Nb3Ru3Ge2Si (P31m)

The starting structure is a guess, made by putting other elements into another crystal's structure, and relaxing or resizing it with learned potentials.

PBEsol: plane-wave DFT (Quantum ESPRESSO), gave the structure
PET-OMat-S: machine-learned potential, relaxed for itself

Computing times, on virtual CPUs of a shared Intel Xeon server
Method | k-points | One run
PBEsol (Quantum ESPRESSO) | 6×6×9 | 1.8 min on 6 CPUs
mBEEF (VASP) | 6×6×9 | not given
r2SCAN (GPAW) | 6×6×9 | not given
PET-OMat-S | n/a | under 1 s on 1 CPU
One run is the wall time to compute the 9-atom cell from scratch, at fixed geometry with those k-points, plus any analysis of its bands, orbitals and charges, which differs between methods.

A machine-learned potential finds that this structure, once disturbed, distorts and gains at least 23 meV per atom. The density of states is a broadened average over interpolated bands, and can be 20% or more from the value at the Fermi level itself.

{"space_group": "P31m (No. 157)", "abc_angstrom": [6.458, 6.458, 3.712], "angles": [90, 90, 120], "sites": [["Si", "1a", 0, 0, 0.9969], ["Ge", "2b", 0.3333, 0.6667, 0.5507], ["Nb", "3c", 0, 0.5865, 0.048], ["Ru", "3c", 0, 0.2421, 0.499]]}

Property | Method and value
Formation energy (eV/atom) | PBEsol gives −0.559, PET-OMat-S gives −0.497
Volume per atom (Å³) | PBEsol gives 14.90, PET-OMat-S gives 15.43
Bulk modulus (GPa) | PET-OMat-S gives 194
Density of states at E_F (states/eV per atom) | PBEsol gives 0.61

It has no band gap in PBEsol, and the states at the Fermi level are mainly Nb d and Ru d.

At 0 K, PET-OMat-S finds it unstable, with imaginary vibration in a supercell of 72 atoms (down to 78i cm⁻¹).